Relaxed structures from a DFT study of a C dangling bond (backed by three Si) near the interface of SiO2 on 4H-SiC(1-100)

They can include metastable forms and reference structures, such as a clean host or a free molecule. Learned potentials proposed many of the starting structures, and made any amorphous part.

A periodic cell (C160H7O138Si224, charge -1), relaxed in HSE06:
529
Lattice="12.3112 10.0772 0 -12.3112 10.0772 0 -0.1149 0.7693 25.09" pbc="T T T"
Si -4.682 5.166 0.203
Si 4.527 5.297 0.189
C -4.541 7.072 0.213
C 7.769 7.072 0.212
C -7.696 7.193 0.169
C 4.61 7.2 0.169
H -9.268 10.028 0.191
Si -4.684 15.247 0.202
Si 4.53 15.353 0.187
Si 1.49 5.309 0.333
C 1.502 7.189 0.258
Si 1.487 15.366 0.329
C 1.497 17.261 0.255
Si -1.555 5.147 0.372
C -1.562 7.037 0.383
Si -1.557 15.22 0.373
C -1.564 17.113 0.382
Si 3.033 2.79 1.134
C -3.153 4.541 1.145
Si -9.247 7.76 1.143
Si -6.138 7.77 1.068
Si 3.063 7.837 1.147
Si 6.163 7.778 1.061
Si 3.033 12.83 1.114
C -3.155 14.618 1.145
C -6.233 14.656 1.063
C 6.08 14.652 1.062
Si -3.121 2.696 1.246
Si -0.009 2.653 1.176
C -0.003 4.537 1.19
C 3.041 4.677 1.199
Si -3.088 7.758 1.213
Si -0.016 7.766 1.191
Si 9.218 7.758 1.212
C -9.261 9.629 1.214
C -0.066 9.638 1.207
C 3.051 9.628 1.214
C -6.136 9.654 1.179
C -3.111 9.653 1.201
C 6.172 9.655 1.169
C 9.199 9.653 1.201
Si -0.002 12.716 1.174
Si -6.209 12.772 1.153
Si -3.118 12.773 1.245
Si 6.096 12.76 1.153
C -0.005 14.61 1.187
C 3.041 14.745 1.19
Si -0.025 17.836 1.197
C -0.07 19.715 1.214
C 1.536 2.086 2.043
Si 1.566 10.249 2.008
Si -7.711 10.281 2.035
Si 4.541 10.259 1.988
C -7.755 12.178 2.015
C 1.537 12.159 2.038
C 4.556 12.175 2.01
C -1.56 2.08 2.087
Si -10.805 10.272 2.055
Si -4.637 10.267 2.104
Si -1.569 10.26 2.107
Si 7.659 10.264 2.099
Si 10.727 10.263 2.111
C -4.673 12.163 2.081
C -1.561 12.156 2.085
C 7.639 12.162 2.08
Si -6.198 5.213 2.881
Si -3.126 5.212 2.926
Si 6.113 5.221 2.882
C -6.157 7.115 2.865
C 3.059 7.123 2.935
C 6.154 7.118 2.862
Si -3.127 15.289 2.926
C 3.06 17.211 2.928
Si -0.021 5.205 2.958
Si 3.051 5.256 2.96
C -3.098 7.107 2.961
C -0.02 7.102 2.953
Si -0.021 15.274 2.956
Si 3.051 15.319 2.951
C -3.099 17.184 2.961
C -0.02 17.176 2.954
Si -1.564 2.704 3.843
Si 1.518 2.707 3.822
C -4.663 4.593 3.809
C -1.578 4.591 3.825
C 4.592 4.596 3.813
Si -7.702 7.749 3.788
Si -4.642 7.734 3.818
Si -1.554 7.733 3.842
Si 7.664 7.737 3.816
Si 1.526 7.755 3.825
Si 4.601 7.761 3.783
C -10.805 9.633 3.832
C -7.711 9.639 3.814
C 1.495 9.639 3.833
C 4.612 9.645 3.815
Si -7.735 12.788 3.804
Si -4.655 12.784 3.837
Si -1.562 12.778 3.841
Si 1.52 12.774 3.811
Si 4.574 12.777 3.792
Si 7.654 12.781 3.835
C -4.663 14.671 3.81
C -1.579 14.667 3.823
C 1.517 14.67 3.848
C 4.59 14.674 3.811
Si -1.559 17.808 3.843
Si 1.519 17.821 3.83
C 1.515 4.592 3.851
C -4.638 9.622 3.858
C -1.571 9.62 3.864
C 7.674 9.623 3.856
C 10.742 9.619 3.865
Si -0.027 0.183 4.727
C -0.025 2.079 4.716
Si -9.258 10.261 4.703
Si -6.182 10.263 4.712
Si -3.1 10.258 4.737
Si -0.02 10.258 4.723
Si 3.053 10.253 4.687
Si 6.124 10.261 4.709
Si 9.206 10.258 4.737
C -9.262 12.155 4.704
C -6.195 12.155 4.696
C -3.107 12.156 4.722
C -0.025 12.158 4.714
C 3.049 12.154 4.701
C 6.117 12.157 4.695
C 9.205 12.156 4.722
Si -4.65 5.225 5.587
Si -1.571 5.226 5.599
Si 1.508 5.229 5.618
Si 4.591 5.23 5.583
C -7.71 7.122 5.577
C -4.641 7.117 5.595
C -1.562 7.115 5.616
C 1.513 7.12 5.614
C 4.602 7.123 5.578
C 7.67 7.118 5.595
Si -4.651 15.304 5.588
Si -1.571 15.301 5.598
Si 1.509 15.3 5.616
Si 4.591 15.301 5.582
C -1.562 17.191 5.616
C 1.514 17.196 5.613
Si -0.033 2.707 6.484
C -3.105 4.594 6.484
C -0.041 4.595 6.5
C 3.055 4.595 6.497
Si -6.176 7.744 6.473
Si -3.101 7.743 6.49
Si -0.027 7.744 6.503
Si 3.061 7.743 6.479
Si 6.134 7.747 6.472
C -9.262 9.629 6.482
C -6.178 9.631 6.484
C -3.096 9.631 6.508
C -0.032 9.63 6.504
C 3.049 9.63 6.48
C 6.138 9.633 6.487
C 9.216 9.631 6.507
Si -9.267 12.783 6.47
Si -6.185 12.781 6.458
Si -3.1 12.782 6.491
Si -0.033 12.781 6.48
Si 3.045 12.778 6.464
Si 6.125 12.779 6.455
Si 9.211 12.782 6.491
C -6.189 14.668 6.467
C -3.105 14.672 6.483
C -0.041 14.672 6.499
C 3.055 14.671 6.496
C 6.122 14.668 6.466
Si -3.103 17.82 6.49
Si -0.029 17.818 6.503
Si 3.061 17.817 6.482
C -0.028 19.706 6.501
Si 4.59 10.258 7.348
C -7.722 12.154 7.325
C 4.59 12.154 7.324
C -1.559 2.087 7.396
C 1.498 2.079 7.357
Si -10.803 10.261 7.373
Si -7.721 10.259 7.352
Si -4.638 10.263 7.369
Si -1.558 10.266 7.395
Si 1.509 10.26 7.369
Si 7.673 10.263 7.37
Si 10.753 10.266 7.394
C -4.646 12.156 7.352
C -1.56 12.165 7.396
C 1.498 12.155 7.355
C 7.666 12.157 7.352
C -6.166 7.116 8.244
C 6.146 7.116 8.244
Si -6.188 15.303 8.23
Si 6.123 15.301 8.229
Si -3.102 5.228 8.259
Si -0.05 5.226 8.279
Si 3.054 5.223 8.278
C -3.1 7.121 8.268
C -0.038 7.118 8.29
C 3.062 7.117 8.271
Si -3.102 15.305 8.259
Si -0.049 15.302 8.278
Si 3.054 15.298 8.277
C -3.099 17.198 8.268
C -0.037 17.195 8.289
C 3.062 17.193 8.27
Si 1.487 2.697 9.121
C -4.655 4.595 9.092
C 1.489 4.587 9.147
Si -7.689 7.731 9.138
Si -4.636 7.748 9.147
Si 1.514 7.742 9.149
Si 4.623 7.732 9.138
Si 7.676 7.749 9.147
C -7.714 9.615 9.119
C -4.63 9.633 9.142
C 4.597 9.615 9.118
C 7.684 9.634 9.143
Si -7.718 12.782 9.073
Si -4.647 12.785 9.115
Si 1.488 12.773 9.118
Si 4.593 12.78 9.071
Si 7.664 12.785 9.114
C -4.654 14.672 9.093
C 1.489 14.664 9.145
Si 1.514 17.819 9.149
Si -1.559 2.713 9.18
C -1.584 4.605 9.21
C 4.609 4.594 9.164
Si -1.58 7.748 9.181
C -10.809 9.629 9.154
C -1.555 9.637 9.176
C 1.502 9.629 9.153
C 10.758 9.637 9.174
Si -1.558 12.79 9.179
C -1.584 14.682 9.209
C 4.609 14.67 9.163
Si -1.58 17.825 9.18
C -9.258 12.123 9.905
C 3.053 12.122 9.903
C 6.11 12.147 9.949
Si -9.25 10.226 10.002
Si 3.061 10.226 10
Si -6.182 10.264 9.985
Si -3.094 10.275 10.04
Si 6.13 10.264 9.984
Si 9.218 10.274 10.04
C -6.201 12.147 9.951
C -3.115 12.157 10.014
C 9.196 12.157 10.014
C -0.014 2.097 10.103
Si -0.022 10.269 10.079
C -0.014 12.174 10.102
Si -0.022 20.347 10.08
Si -4.663 5.235 10.835
Si -4.663 15.312 10.836
Si 1.48 5.235 10.91
C -7.645 7.113 10.925
C -4.631 7.134 10.931
C 1.517 7.125 10.928
C 4.667 7.114 10.925
C 7.681 7.134 10.932
Si 1.481 15.311 10.909
C 1.517 17.202 10.927
Si 4.648 5.22 10.971
Si -1.596 5.257 11.013
C -1.602 7.151 10.99
Si -1.596 15.334 11.011
Si 4.648 15.296 10.97
C -1.602 17.228 10.989
Si -9.276 12.776 11.598
Si 3.035 12.775 11.597
C 3.033 4.587 11.732
Si -6.243 12.754 11.699
Si 6.068 12.753 11.698
C 3.032 14.664 11.731
C -3.193 4.565 11.776
Si 3.111 7.696 11.765
Si -6.136 7.806 11.823
Si -0.031 7.761 11.803
Si 6.176 7.806 11.824
C -9.236 9.568 11.785
C 3.075 9.568 11.785
C -6.173 9.68 11.751
C -3.09 9.698 11.831
C 6.139 9.68 11.751
C 9.223 9.697 11.831
Si -3.102 12.764 11.782
Si 9.209 12.764 11.782
C -6.104 14.626 11.845
C -3.192 14.642 11.776
C 6.207 14.626 11.844
Si -0.031 17.837 11.802
Si 3.11 17.772 11.765
Si -0.013 2.752 11.914
C -0.047 4.648 11.922
Si -3.139 7.821 11.866
C -0.018 9.625 11.879
Si -0.013 12.828 11.913
C -0.047 14.725 11.919
Si -3.138 17.898 11.867
C -0.018 19.702 11.88
C 1.615 2.051 12.642
Si -7.719 10.281 12.638
Si 4.592 10.281 12.637
C 1.615 12.128 12.642
C -7.797 12.171 12.578
C -4.708 12.201 12.624
C 4.515 12.17 12.576
C 7.603 12.201 12.623
C -1.576 2.088 12.704
Si -10.74 10.222 12.68
Si 1.571 10.222 12.679
Si -4.663 10.335 12.658
Si 7.649 10.335 12.657
C -1.576 12.165 12.703
Si -1.549 10.294 12.783
Si 10.762 10.294 12.784
O -3.619 4.943 13.129
O -3.617 15.021 13.129
O 3.28 6.923 13.218
O 3.279 17 13.218
O -0.079 7.1 13.303
O -0.078 17.176 13.302
Si 2.985 5.335 13.434
Si 2.984 15.411 13.432
O -5.927 7.51 13.453
O 6.386 7.511 13.454
O -3.343 7.571 13.498
Si -5.158 14.524 13.504
Si 7.152 14.523 13.503
O -3.341 17.649 13.499
Si 0.079 5.506 13.607
Si 0.078 15.581 13.605
H -1.644 2.479 13.728
H -1.643 12.556 13.727
O 2.12 2.527 13.923
O 2.122 12.603 13.922
O -4.997 12.913 13.862
O 7.314 12.913 13.861
H -7.679 9.832 14.044
H 4.632 9.833 14.043
Si -8.552 12.858 14.108
Si 3.761 12.857 14.107
O 1.562 5.248 14.178
O -10.578 9.72 14.212
O -4.703 9.733 14.174
O 1.734 9.719 14.211
O 7.61 9.734 14.174
O 1.56 15.324 14.177
O 3.996 4.405 14.309
Si -4.656 8.107 14.324
Si 7.657 8.108 14.325
O 3.995 14.482 14.308
O -1.49 9.839 14.36
O 10.822 9.84 14.361
O -5.684 5.118 14.839
O -0.917 5.092 14.809
O -5.677 15.197 14.842
O -0.922 15.164 14.801
O -8.124 12.17 15.478
O 4.194 12.169 15.475
O 2.792 7.748 15.745
Si 1.766 9.009 15.658
O 2.793 17.825 15.742
Si 1.765 19.086 15.658
O -4.655 7.838 15.918
O 7.659 7.84 15.92
Si -1.124 9.424 15.887
Si -1.122 19.504 15.888
O 0.239 8.541 15.954
O 0.239 18.616 15.954
Si -0.965 4.687 16.373
O -7.233 6.418 16.45
O 5.076 6.417 16.447
Si -0.972 14.761 16.366
Si -6.204 15.246 16.364
Si 6.107 15.243 16.363
O -1.281 3.102 16.457
O -1.288 13.177 16.454
O -2.352 8.684 16.599
O -2.353 18.773 16.605
O -10.019 10.104 16.742
O 2.292 10.106 16.74
Si -8.32 7.534 16.826
Si 3.99 7.534 16.83
O -0.8 10.704 16.797
O 11.523 10.707 16.794
Si -8.111 12.923 16.91
Si 4.199 12.921 16.908
O -6.824 13.87 16.944
O 5.484 13.872 16.948
O 2.96 3.86 17.11
O 0.458 4.932 17.144
O -2.177 5.449 17.099
O -7.68 9.031 17.079
O 4.63 9.032 17.08
O 2.954 13.933 17.098
O 0.452 15.007 17.133
O -2.183 15.526 17.09
O -4.878 5.271 17.228
Si -3.802 8.361 17.233
Si 8.508 8.364 17.237
O -4.885 15.356 17.238
Si -0.607 2.042 17.475
Si -0.614 12.118 17.473
O 0.941 2.431 17.72
Si -8.711 10.155 17.708
Si 3.599 10.154 17.709
O 0.934 12.506 17.714
Si 1.532 14.007 17.839
Si 1.538 3.932 17.851
O -8.119 11.651 17.916
O 4.19 11.651 17.916
Si -3.516 5.533 18.002
O -4.524 9.643 17.968
O 7.779 9.641 17.975
Si -3.517 15.613 18.002
O 3.268 7.117 18.22
O 3.265 17.195 18.216
O -3.641 7.142 18.324
O -3.634 17.222 18.325
O -1.271 2.149 18.933
O -1.275 12.229 18.932
O -3.45 4.368 19.143
O -3.446 14.448 19.142
O -9.108 9.608 19.179
O 3.199 9.607 19.179
O 1.809 4.338 19.386
O 1.806 14.42 19.372
Si -4.294 10.209 19.508
Si 8.006 10.208 19.516
Si -8.971 8.031 19.555
Si 3.338 8.031 19.561
O -2.727 9.793 19.645
O 9.577 9.801 19.648
O -4.426 11.87 19.787
O 7.877 11.871 19.789
O -7.495 7.784 20.149
O 4.813 7.788 20.155
Si -3.765 13.34 20.317
Si 8.542 13.337 20.318
O -0.612 8.185 20.385
O -0.611 18.268 20.36
Si -1.036 2.183 20.536
O 2.078 7.636 20.457
O -5.307 9.323 20.469
O 7 9.323 20.482
Si -1.036 12.262 20.535
O 2.083 17.717 20.459
Si -1.642 9.393 20.773
Si -1.643 19.471 20.765
Si 1.207 4.358 20.888
Si 1.206 14.439 20.873
O 0.188 3.109 21.017
O 0.19 13.19 21.01
O 0.397 15.843 21.046
O -2.415 2.815 21.087
O 0.404 5.761 21.065
Si 0.623 7.37 21.098
Si -6.208 8.079 21.076
Si 6.093 8.08 21.094
O -0.791 10.748 21.055
O 11.523 10.745 21.057
O -2.412 12.897 21.089
Si 0.617 17.449 21.074
O -5.387 6.688 21.255
O 6.924 6.69 21.256
O -4.538 14.275 21.432
O 7.775 14.275 21.434
O 2.433 14.255 21.943
O 2.43 4.155 21.961
O -2.638 8.988 21.969
O 9.687 8.979 21.967
Si -4.517 5.659 22.174
Si -4.519 15.737 22.174
O -3.08 6.44 22.354
O -3.078 16.513 22.355
O 5.47 8.343 22.547
O -6.833 8.362 22.53
O 0.651 7.903 22.602
O 0.636 17.992 22.58
Si -2.939 7.896 23.088
O -9.372 8.983 23.143
O 2.942 8.98 23.114
Si -2.936 17.969 23.088
Si 2.741 4.518 23.513
Si 2.742 14.606 23.497
Si -7.834 8.938 23.635
Si 4.466 8.961 23.643
O -4.992 5.475 23.724
Si 1.427 8.819 23.677
O -11.544 10.306 23.709
O 0.738 10.303 23.671
O 5.006 10.506 23.713
O -4.991 15.548 23.725
Si 1.41 18.875 23.668
O 4.09 5.424 23.773
O -7.335 10.498 23.762
O 4.092 15.519 23.758
O 1.456 5.421 23.929
O -4.313 8.236 23.928
O 8.006 8.237 23.927
O 10.498 10.947 23.919
O -4.658 10.978 23.886
O -1.816 10.954 23.918
O 7.66 10.986 23.883
O 1.458 15.518 23.912
H -1.624 5.499 24.051
O -1.667 8.113 24.067
H -1.627 15.578 24.05
O -1.661 18.187 24.067
Si -0.327 1.039 24.59
O 2.86 3.265 24.579
Si -0.317 11.114 24.585
Si -6.13 11.196 24.579
Si 6.175 11.197 24.571
Si -3.234 11.287 24.628
Si 9.075 11.287 24.628
O 2.86 13.362 24.554
O -0.089 2.654 24.789
O -0.097 12.735 24.782
O -6.346 12.802 24.767
O 5.977 12.808 24.761
O -3.234 12.907 24.835
O 9.096 12.907 24.836
